Relaxed point defects in TiSnO4 (I41md)

Each is one defect in a periodic cell, named by the atoms that it adds and removes. Nearby atoms may have rearranged, and its site needn't be the most stable one. Unless it was free, the lattice is the bulk crystal's, which may come from another functional.

Sn in place of one O atom (O63Sn17Ti16, charge +3, atomic moments summing to 0.8 μB), loosely relaxed in r2SCAN:
96
Lattice="6.6172 -6.6172 6.1766 6.6172 6.6172 6.1766 -6.6172 -6.6172 6.1766" pbc="T T T"
O 1.386 0.045 1.299
O -0.086 -2.132 3.075
O 2.982 -1.242 3.164
Sn 0.98 -0.503 3.181
O 3.28 1.263 3.186
O -2.076 -3.306 4.611
O 1.979 -3.276 4.621
O 4.548 -3.26 4.554
O 4.547 3.292 4.596
Sn -0.059 -3.396 4.703
Ti 3.491 0.108 4.755
O 1.425 0.048 5.04
O -3.25 -5.342 6.112
O 3.3 -5.341 6.129
Ti 0.009 -6.588 6.167
Ti 6.566 -6.548 6.222
Sn 3.322 -3.313 6.201
O 3.416 -1.286 6.158
Ti 6.646 0.117 6.236
O 3.413 1.307 6.184
O 6.585 2.011 6.246
O -0.03 -4.628 6.324
O 6.574 -4.549 6.286
O -0.072 -2.016 6.279
O 6.548 4.626 6.296
Ti 6.639 -3.045 7.591
Sn 3.266 -6.68 7.72
Sn -3.184 -6.612 7.697
O -1.226 -6.629 7.713
O 1.291 -6.577 7.677
O 5.309 -6.524 7.695
Ti -0.073 -3.271 7.74
O 1.277 0.004 7.718
O 5.345 -0.024 7.681
O 7.887 -0.026 7.686
Ti 6.542 3.309 7.719
O -2.057 -3.326 7.832
O 2.009 -3.281 7.803
Sn 3.292 -0.01 7.759
O 4.586 3.311 7.831
O 4.668 -3.375 7.875
O 0.015 -8.624 9.23
O -0.001 -4.565 9.237
O -0.01 -2.024 9.228
O 6.631 -2.03 9.221
O 6.593 2.008 9.233
Sn 0.065 -6.597 9.286
O 3.463 -5.317 9.329
Sn 5.538 -5.219 9.331
Ti 9.914 -3.288 9.301
Ti 3.135 -3.179 9.291
Sn 0.007 0.004 9.304
Sn 6.6 0.015 9.31
Ti 9.842 3.244 9.282
Ti 3.273 3.262 9.297
O 3.264 -7.915 9.378
O 3.309 -1.312 9.362
O 9.898 -1.316 9.365
O 3.318 1.291 9.362
O 9.864 1.315 9.372
O 4.582 -3.367 10.748
Sn -0.04 -9.94 10.788
O 1.995 -9.945 10.783
O 8.621 -3.367 10.776
Sn -0.045 -3.27 10.833
O 2.001 -3.313 10.785
Ti 3.255 0.015 10.847
Ti 9.947 0.008 10.833
Ti 3.246 -6.763 10.904
O -1.262 -6.608 10.875
O 1.326 -6.567 10.914
Sn 6.629 -3.155 10.918
O 1.306 0.018 10.9
O 5.318 -0.021 10.918
O 7.918 -0.015 10.912
O 5.269 -6.555 10.964
O 0 -8.554 12.349
O 3.27 -5.351 12.339
O 3.353 -1.304 12.283
O 9.927 -1.292 12.29
Sn 3.261 -9.961 12.391
O 3.278 -7.933 12.362
Ti 6.557 -6.588 12.402
Sn 3.306 -3.332 12.399
Sn 9.897 -3.295 12.401
O 6.556 -4.565 12.481
O 6.624 -1.952 12.513
Sn 3.307 -6.604 13.949
O 5.316 -6.616 13.911
Ti 6.582 -3.315 13.944
O 1.931 -9.964 14.014
O 1.951 -3.299 13.986
O 4.565 -3.255 14.047
O 8.607 -3.319 14.004
O 6.588 -4.587 15.387
O 5.296 -6.592 17.06

Sn in place of one O atom (O63Sn17Ti16, charge +5, atomic moments summing to 0.7 μB), loosely relaxed in r2SCAN:
96
Lattice="6.6172 -6.6172 6.1766 6.6172 6.6172 6.1766 -6.6172 -6.6172 6.1766" pbc="T T T"
O 1.286 0.155 1.539
O -0.018 -1.992 2.994
Ti 3.342 3.242 3.149
O 3.337 -1.34 3.213
O 3.342 1.305 3.187
O 1.991 -3.323 4.547
O -2.044 -3.294 4.6
Ti 3.331 -0.002 4.647
O 4.567 3.308 4.615
Sn -0.041 -3.232 4.67
O 1.283 0.037 4.698
O 4.663 -3.483 4.809
O -3.298 -5.357 6.137
O 3.265 -1.24 6.128
O 3.306 1.274 6.136
Ti -0.027 -6.534 6.247
O 3.311 -5.331 6.179
Sn 3.063 -3.195 6.22
Ti 0.067 0.026 6.193
Sn 5.31 -5.041 6.261
O -0.001 -4.577 6.266
O 6.69 -2.078 6.281
O 0.047 -1.975 6.283
O 6.612 1.973 6.272
O 5.315 -6.56 7.642
O 4.679 -3.464 7.62
O -1.292 -6.62 7.655
O 1.251 -6.573 7.679
O 1.281 0.03 7.696
Sn 3.313 0.005 7.747
O 5.348 -0.043 7.666
O 7.893 -0.023 7.723
Sn 3.232 -6.711 7.813
Sn -3.276 -6.619 7.786
O -2.031 -3.284 7.822
Ti -0.073 -3.205 7.755
Ti 6.517 3.222 7.821
O 4.609 3.319 7.79
O 1.975 -3.276 7.895
Ti 6.751 -3.028 7.913
O -0.035 -8.543 9.122
O -0.054 -4.578 9.17
O 6.569 -4.51 9.192
Ti 9.884 3.239 9.23
Ti 3.292 -9.878 9.281
Sn -0.019 -6.556 9.297
Sn 6.564 -6.558 9.293
Ti 3.28 -3.301 9.324
O -0.058 -2.001 9.261
O 6.601 -1.95 9.34
O 3.419 -1.341 9.325
Sn 6.571 0.062 9.289
O 3.417 1.314 9.345
O 6.563 2.052 9.273
O 3.301 -7.957 9.403
O 3.327 -5.334 9.363
O 9.928 -1.323 9.368
O 10.001 1.271 9.42
Sn 0.062 -9.677 10.708
O 2.01 -3.336 10.73
O 1.446 0.032 10.682
O 2.025 -10.004 10.783
Sn -0.032 -3.409 10.787
O 4.563 -3.264 10.818
O 8.62 -3.307 10.752
Ti 9.727 -0.148 10.781
Ti 3.43 0.109 10.752
O -1.303 -6.645 10.923
O 1.285 -6.631 10.899
Ti 3.346 -6.559 10.874
O 5.305 -6.599 10.921
Sn 6.587 -3.331 10.888
O 5.324 -0.027 10.935
O 7.904 0.033 10.882
O 3.28 -7.89 12.319
O 3.269 -5.319 12.328
O 9.905 -1.283 12.319
Ti 0.742 -0.538 12.268
Sn 3.314 -9.914 12.383
Ti 0.042 -6.558 12.369
Sn 3.254 -3.293 12.387
Sn 9.869 -3.334 12.385
O 0.079 -2.166 12.424
O 2.858 -1.25 12.361
O 6.619 -4.614 12.476
O 6.639 -1.987 12.459
O 5.33 -6.607 13.849
Sn 3.317 -6.615 13.925
Ti 6.581 -3.294 13.862
O 1.983 -9.961 13.986
O 4.581 -3.263 13.967
O 8.614 -3.304 14.028
O 1.991 -3.4 14.053
Sn 6.573 -6.546 15.443
O 6.562 -4.505 15.428
O 5.563 -6.584 17.278
